Relaxed structures from a DFT study of Zr(NEtMe)4 adsorbed on amorphous Al2O3 with 7.2 F per nm²

They can include metastable forms and reference structures, such as a clean host or a free molecule. Learned potentials proposed many of the starting structures, and made any amorphous part.

A slab (Al72C12F16H44N4O106Zr), relaxed in r2SCAN+rVV10 with the first 104 atoms held:
255
Lattice="14.9465 0 0 -0.4733 14.8365 0 0 0 35" pbc="T T F"
H 10.179 3.767 5
H 2.469 11.185 5
H 1.038 0.044 5.199
H 8.275 7.462 5.199
H 3.041 3.541 5.731
H 10.277 10.959 5.731
O 0.355 0.411 5.761
O 10.582 3.503 5.829
O 7.592 7.829 5.761
O 2.872 10.921 5.829
H 12.92 3.476 6.071
H 5.21 10.895 6.071
O 3.419 3.941 6.52
O 10.655 11.36 6.52
H 5.532 0.909 6.611
H 12.769 8.327 6.611
O 12.959 4.206 6.703
H 6.51 6.627 6.696
O 5.249 11.624 6.703
H 13.746 14.045 6.696
O 0.907 3.279 6.923
O 9.609 5.759 6.856
O 8.144 10.697 6.923
O 1.899 13.177 6.856
O 2.869 1.349 7.008
O 5.553 1.782 7.013
O 10.105 8.767 7.008
O 12.79 9.2 7.013
O 9.796 0.95 7.106
Al 0.861 1.464 7.097
Al 9.611 2.621 7.104
O 7.967 3.343 7.13
Al 11.228 4.802 7.081
O 2.086 8.368 7.106
Al 8.097 8.883 7.097
Al 1.901 10.039 7.104
O 0.257 10.761 7.13
Al 3.518 12.22 7.081
O 6.423 5.827 7.281
O 13.659 13.245 7.281
Al 8.091 5.105 7.485
Al 0.382 12.523 7.485
Al 4.02 2.601 7.626
O 11.853 6.381 7.639
Al 11.257 10.019 7.626
O 4.143 13.8 7.639
O 14.057 1.818 7.656
O 6.348 9.236 7.656
Al 2.06 4.405 7.78
Al 10.14 7.227 7.85
Al 9.296 11.824 7.78
Al 2.43 14.646 7.85
Al 14.329 3.701 7.858
Al 6.62 11.12 7.858
O 3.364 5.818 8.201
O 10.601 13.236 8.201
Al 6.812 2.434 8.336
O 10.482 3.667 8.326
Al 14.049 9.853 8.336
O 2.772 11.086 8.326
Al 10.332 0.011 8.432
O 1.192 0.202 8.424
Al 2.622 7.429 8.432
O 8.428 7.62 8.424
O 5.396 3.583 8.509
O 0.506 5.039 8.528
Al 5.085 5.312 8.5
O 12.633 11.001 8.509
O 7.743 12.458 8.528
Al 12.322 12.73 8.5
O 2.82 3.28 8.972
O 10.057 10.698 8.972
Al 12.64 7.015 9.114
Al 4.93 14.433 9.114
O 6.635 0.832 9.174
Al 13.199 1.683 9.16
O 8.344 5.219 9.245
O 13.872 8.251 9.174
Al 5.489 9.102 9.16
O 0.634 12.637 9.245
O 11.574 0.961 9.329
O 3.864 8.38 9.329
O 13.266 3.426 9.36
O 5.556 10.844 9.36
O 3.74 0.205 9.503
O 10.977 7.623 9.503
O 8.234 2.634 9.619
O 0.524 10.053 9.619
Al 7.493 6.851 9.739
O 1.411 7.275 9.674
Al -0.216 14.27 9.739
O 8.648 14.694 9.674
Al 9.451 3.925 9.782
Al 1.741 11.344 9.782
O 5.783 6.028 9.955
O 13.02 13.446 9.955
O 13.334 5.786 10.122
O 5.624 13.205 10.122
Al 0.323 5.853 10.183
Al 7.559 13.271 10.183
O 14.385 0.993 10.252
O 6.675 8.411 10.252
Al 7.978 1.094 10.604
Al 0.268 8.512 10.604
Al 2.646 3.564 10.679
Al 12.526 4.328 10.686
Al 9.866 10.985 10.682
Al 4.823 11.754 10.711
O 10.741 4.408 10.888
O 3.054 11.825 10.875
Al 11.036 0.936 11.048
Al 10.122 7.731 11.044
Al 3.327 8.351 11.037
Al 2.852 0.291 11.068
O 1.099 4.446 11.201
O 8.539 6.932 11.224
O 8.32 11.855 11.213
O 0.787 14.354 11.232
O 9.532 1.714 11.538
O 2.797 2.006 11.471
O 1.826 9.116 11.513
O 9.971 9.421 11.476
O 3.984 4.299 11.63
O 4.637 9.428 11.646
O 7.222 14.525 11.635
O 12.36 1.984 11.674
Al 5.191 5.702 11.676
O -0.033 7.12 11.65
O 11.183 11.69 11.667
Al 12.421 13.098 11.675
Al 14.016 1.205 11.92
Al 6.273 8.67 11.906
O 3.706 6.903 11.994
O 10.922 14.306 11.982
O 11.181 6.807 12.112
O 13.88 12.153 12.233
O 3.479 14.242 12.155
O 5.455 1.994 12.254
O 6.694 4.799 12.285
O 12.608 9.348 12.298
O 12.687 4.54 12.503
O 6.194 7.093 12.596
O 4.961 11.973 12.562
O 13.401 14.47 12.623
Al 10.85 4.994 12.697
Al 7.794 6.271 12.743
F 1.416 12.408 12.73
Al 3.167 12.452 12.73
O 14.404 2.564 12.947
Al 3.776 2.884 12.914
Al 0.697 3.856 12.947
F 9.095 5.018 12.94
Al 10.957 10.245 12.937
Al 0.053 13.628 12.856
Al 6.438 3.243 13.037
O 6.666 9.99 12.967
Al 13.618 10.627 13.016
Al 7.909 11.277 12.959
Al 4.904 0.534 13.143
Al 12.107 7.88 13.205
Al 1.672 9.555 13.229
Al 9.407 2.146 13.282
Al 4.763 10.267 13.319
Al 12.513 2.811 13.362
Al 0.204 7.021 13.384
Al 7.442 14.398 13.361
O 10.76 3.225 13.473
O 3.007 10.623 13.481
O 2.136 3.201 13.639
O 0.038 9.786 13.568
O 7.796 2.461 13.651
Al 3.432 7.182 13.733
O 9.3 10.535 13.689
Al 10.663 14.582 13.722
O 0.046 5.273 13.778
O 7.295 12.679 13.82
O 1.105 14.81 13.832
O 9.477 0.374 13.855
O 1.775 7.801 13.86
O 5.766 14.596 13.937
F 5.051 3.733 14.013
O 8.679 7.207 14.044
O 13.486 7.155 14.03
F 12.244 11.064 14.048
O 3.796 1.473 14.096
Al 13.15 5.38 14.114
F 4.431 8.587 14.143
O 10.927 8.789 14.09
F 12.129 1.155 14.182
O 11.328 5.731 14.373
Al 5.481 12.885 14.431
O 3.448 13.034 14.542
Al 2.074 1.53 14.596
F 0.081 12.877 14.625
F 3.811 5.946 14.734
Al 9.244 8.885 14.66
F 10.991 13.303 14.689
F 13.031 3.76 14.857
F 5.182 11.076 14.887
Al 9.801 6.253 15.133
Al 1.751 13.63 15.109
F 0.896 2.098 15.649
H 1.852 10.622 15.635
H 6.024 1.303 15.837
F 9.015 4.984 15.843
F 8.116 9.417 15.776
H 0.2 11.153 15.931
F 2.578 0.232 16.058
F 9.992 7.627 16.139
H 5.954 9.387 16.333
N 5.771 13.045 16.343
C 1.198 11.106 16.368
H 6.763 11.128 16.442
H 4.653 0.417 16.461
H 7.821 12.505 16.544
H 7.139 14.609 16.637
C 5.677 0.71 16.678
N 1.719 12.455 16.691
H 4.928 8.035 16.757
H 1.919 8.395 16.815
C 6.836 12.132 16.842
Zr 3.9 11.901 16.932
C 6.116 14.361 16.954
C 5.276 9.016 17.093
H 1.154 10.469 17.249
H -0.161 13.245 17.222
N 4.162 9.923 17.339
H 3.087 7.288 17.533
H 5.652 1.362 17.553
C 2.437 8.137 17.741
C 0.816 13.086 17.701
H 6.812 12.086 17.937
H 1.214 14.072 17.931
H 5.861 8.861 18.012
H 6.182 14.187 18.033
C 3.218 9.33 18.287
H 3.365 14.405 18.292
H 1.692 7.809 18.468
H 2.521 10.103 18.629
H 0.035 11.388 18.838
N 4.095 12.506 18.859
C 0.61 12.302 18.987
H 3.768 9.018 19.189
C 3.702 13.869 19.184
H 1.565 12.046 19.448
H 5.169 10.889 19.597
H 4.538 14.438 19.61
H 0.05 12.921 19.69
H 2.875 13.899 19.904
C 4.761 11.832 19.967
H 5.619 12.443 20.289
H 3.023 10.931 20.905
C 3.87 11.563 21.176
H 3.483 12.486 21.61
H 4.442 11.048 21.949

A slab (Al72C12F16H44N4O106Zr), relaxed in r2SCAN+rVV10 with the first 104 atoms held:
255
Lattice="14.9465 0 0 -0.4733 14.8365 0 0 0 35" pbc="T T F"
H 10.179 3.767 5
H 2.469 11.185 5
H 1.038 0.044 5.199
H 8.275 7.462 5.199
H 3.041 3.541 5.731
H 10.277 10.959 5.731
O 0.355 0.411 5.761
O 10.582 3.503 5.829
O 7.592 7.829 5.761
O 2.872 10.921 5.829
H 12.92 3.476 6.071
H 5.21 10.895 6.071
O 3.419 3.941 6.52
O 10.655 11.36 6.52
H 5.532 0.909 6.611
H 12.769 8.327 6.611
O 12.959 4.206 6.703
H 6.51 6.627 6.696
O 5.249 11.624 6.703
H 13.746 14.045 6.696
O 0.907 3.279 6.923
O 9.609 5.759 6.856
O 8.144 10.697 6.923
O 1.899 13.177 6.856
O 2.869 1.349 7.008
O 5.553 1.782 7.013
O 10.105 8.767 7.008
O 12.79 9.2 7.013
O 9.796 0.95 7.106
Al 0.861 1.464 7.097
Al 9.611 2.621 7.104
O 7.967 3.343 7.13
Al 11.228 4.802 7.081
O 2.086 8.368 7.106
Al 8.097 8.883 7.097
Al 1.901 10.039 7.104
O 0.257 10.761 7.13
Al 3.518 12.22 7.081
O 6.423 5.827 7.281
O 13.659 13.245 7.281
Al 8.091 5.105 7.485
Al 0.382 12.523 7.485
Al 4.02 2.601 7.626
O 11.853 6.381 7.639
Al 11.257 10.019 7.626
O 4.143 13.8 7.639
O 14.057 1.818 7.656
O 6.348 9.236 7.656
Al 2.06 4.405 7.78
Al 10.14 7.227 7.85
Al 9.296 11.824 7.78
Al 2.43 14.646 7.85
Al 14.329 3.701 7.858
Al 6.62 11.12 7.858
O 3.364 5.818 8.201
O 10.601 13.236 8.201
Al 6.812 2.434 8.336
O 10.482 3.667 8.326
Al 14.049 9.853 8.336
O 2.772 11.086 8.326
Al 10.332 0.011 8.432
O 1.192 0.202 8.424
Al 2.622 7.429 8.432
O 8.428 7.62 8.424
O 5.396 3.583 8.509
O 0.506 5.039 8.528
Al 5.085 5.312 8.5
O 12.633 11.001 8.509
O 7.743 12.458 8.528
Al 12.322 12.73 8.5
O 2.82 3.28 8.972
O 10.057 10.698 8.972
Al 12.64 7.015 9.114
Al 4.93 14.433 9.114
O 6.635 0.832 9.174
Al 13.199 1.683 9.16
O 8.344 5.219 9.245
O 13.872 8.251 9.174
Al 5.489 9.102 9.16
O 0.634 12.637 9.245
O 11.574 0.961 9.329
O 3.864 8.38 9.329
O 13.266 3.426 9.36
O 5.556 10.844 9.36
O 3.74 0.205 9.503
O 10.977 7.623 9.503
O 8.234 2.634 9.619
O 0.524 10.053 9.619
Al 7.493 6.851 9.739
O 1.411 7.275 9.674
Al -0.216 14.27 9.739
O 8.648 14.694 9.674
Al 9.451 3.925 9.782
Al 1.741 11.344 9.782
O 5.783 6.028 9.955
O 13.02 13.446 9.955
O 13.334 5.786 10.122
O 5.624 13.205 10.122
Al 0.323 5.853 10.183
Al 7.559 13.271 10.183
O 14.385 0.993 10.252
O 6.675 8.411 10.252
Al 7.978 1.094 10.604
Al 0.268 8.512 10.604
Al 2.646 3.57 10.672
Al 12.523 4.332 10.681
Al 9.857 10.99 10.69
Al 4.83 11.749 10.69
O 3.065 11.833 10.829
O 10.741 4.403 10.889
Al 2.853 0.301 11.049
Al 10.121 7.733 11.045
Al 3.329 8.352 11.041
Al 11.042 0.929 11.052
O 1.095 4.442 11.192
O 8.54 6.93 11.225
O 8.318 11.874 11.235
O 0.774 14.403 11.264
O 9.537 1.708 11.539
O 2.796 2.014 11.472
O 1.819 9.11 11.514
O 9.973 9.422 11.477
O 3.981 4.299 11.628
O -0.036 7.115 11.65
O 12.375 1.968 11.684
Al 5.192 5.711 11.678
O 4.641 9.402 11.652
O 11.187 11.689 11.672
Al 12.431 13.086 11.689
O 7.207 14.536 11.654
Al 14.029 1.184 11.928
Al 6.271 8.666 11.907
O 3.703 6.894 11.988
O 10.942 14.305 11.992
O 11.18 6.802 12.112
O 3.484 14.256 12.112
O 5.475 1.99 12.246
O 6.691 4.795 12.285
O 12.603 9.346 12.319
O 13.883 12.143 12.278
O 12.691 4.526 12.501
O 4.977 11.94 12.479
O 6.192 7.086 12.595
F 1.441 12.426 12.606
Al 10.845 4.989 12.697
Al 7.793 6.271 12.745
Al 3.201 12.435 12.668
O 13.435 14.458 12.659
Al 3.8 2.891 12.884
Al 0.677 3.876 12.915
F 9.092 5.014 12.937
Al 10.947 10.246 12.945
Al 0.085 13.593 12.889
O 14.423 2.541 12.972
Al 6.451 3.241 13.041
O 6.682 9.973 12.966
Al 7.875 11.296 13.001
Al 4.918 0.512 13.114
Al 13.62 10.609 13.055
Al 12.091 7.877 13.217
Al 1.683 9.557 13.236
Al 9.401 2.129 13.285
Al 4.791 10.296 13.317
Al 12.504 2.801 13.359
Al 0.203 7.043 13.387
O 3.017 10.627 13.427
Al 7.396 14.363 13.389
O 10.756 3.215 13.472
O 2.106 3.195 13.626
O 0.041 9.752 13.584
O 7.804 2.474 13.679
Al 3.446 7.192 13.73
O 9.293 10.549 13.691
Al 10.645 14.571 13.727
O 0.043 5.279 13.771
O 9.457 0.355 13.854
O 1.784 7.797 13.86
O 7.253 12.672 13.909
F 5.049 3.719 14.009
O 8.673 7.203 14.05
O 13.479 7.154 14.033
O 5.729 14.584 13.997
O 1.089 14.779 14.013
O 3.803 1.471 14.055
Al 13.147 5.382 14.107
O 10.904 8.784 14.095
F 12.237 11.055 14.069
F 12.117 1.148 14.188
F 4.429 8.593 14.162
O 11.326 5.725 14.371
O 3.464 13.025 14.419
Al 2.101 1.577 14.497
F 0.319 12.662 14.633
Al 5.361 12.906 14.633
F 3.799 5.911 14.686
Al 9.216 8.897 14.662
F 11.007 13.311 14.706
F 13.038 3.754 14.854
F 5.232 11.105 14.859
Al 9.798 6.255 15.137
Al 1.877 13.543 15.138
H 2.792 10.645 15.614
F 9.027 4.97 15.839
F 8.103 9.428 15.787
H 5.767 1.07 15.984
F 1.385 1.915 15.962
H 7.425 14.326 16.003
F 2.793 14.801 16.119
F 9.992 7.613 16.155
H 0.475 11.153 16.445
H 7.179 11.719 16.462
C 2.492 10.44 16.641
N 5.666 13.251 16.573
H 7.235 1.69 16.72
H 2.182 9.394 16.706
C 6.471 0.915 16.801
C 6.635 14.376 16.764
N 1.703 12.782 16.946
C 1.358 11.351 17.063
C 6.344 12.02 17.1
H -0.364 13.277 17.108
H 5.653 11.183 17.15
H 3.751 1.826 17.276
H 3.375 10.562 17.273
H 0.735 14.636 17.42
C 0.591 13.562 17.562
H 5.951 1.076 17.75
Zr 3.662 13.651 17.735
H 7.162 14.207 17.711
H 1.057 11.149 18.097
H 6.744 12.209 18.097
C 3.578 1.801 18.348
H 2.559 2.168 18.518
H 0.529 13.359 18.637
H 4.278 2.504 18.812
N 3.728 0.451 18.889
H 2.577 10.581 19.224
N 3.777 12.279 19.234
H 5.403 13.651 19.424
C 3.199 11.138 19.923
C 4.952 12.781 19.939
H 5.736 12.018 20.005
H 4.007 10.458 20.226
C 3.388 0.425 20.31
H 2.383 0.855 20.437
H 2.846 14.223 20.635
H 1.514 12.133 20.851
H 4.721 13.141 20.948
H 4.358 2.25 21.017
H 5.387 0.816 21.063
C 2.361 11.51 21.143
C 4.366 1.177 21.21
H 1.972 10.609 21.62
H 2.943 12.054 21.889
H 4.099 1.029 22.259

The free adsorbate (C12H32N4Zr), relaxed in r2SCAN+rVV10:
49
C12H32N4Zr
Zr 0.448 0.046 -0.182
C -1.056 -3.629 -0.775
C -0.147 -2.786 0.115
N 0.791 -1.936 -0.597
C 1.778 -2.649 -1.373
H -1.616 -2.993 -1.462
H -0.481 -4.345 -1.363
H -1.768 -4.194 -0.17
H 0.392 -3.449 0.814
H -0.785 -2.145 0.749
H 2.513 -1.948 -1.772
H 2.316 -3.389 -0.76
H 1.345 -3.187 -2.226
C -3.404 0.951 0.819
C -2.257 1.547 0.006
N -1.47 0.569 -0.722
C -2.161 0.004 -1.861
H -3.014 0.237 1.547
H -4.12 0.432 0.181
H -3.944 1.732 1.358
H -2.659 2.295 -0.697
H -1.595 2.092 0.689
H -3.047 -0.585 -1.584
H -1.494 -0.659 -2.419
H -2.495 0.793 -2.554
C -0.333 -0.477 3.93
C 0.823 -0.508 2.932
N 0.687 0.431 1.836
C 0.847 1.815 2.239
H -1.277 -0.694 3.424
H -0.424 0.499 4.408
H -0.184 -1.22 4.717
H 1.766 -0.319 3.472
H 0.906 -1.518 2.516
H 0.886 2.466 1.358
H 1.783 1.969 2.798
H 0.024 2.18 2.87
C 0.414 2.552 -2.782
C 1.791 2.27 -2.213
N 1.783 1.211 -1.231
C 3.114 0.933 -0.722
H 0.464 3.353 -3.522
H -0.283 2.849 -1.996
H 0.005 1.663 -3.267
H 2.203 3.193 -1.769
H 2.478 2.006 -3.035
H 3.571 1.814 -0.246
H 3.796 0.592 -1.515
H 3.088 0.139 0.038
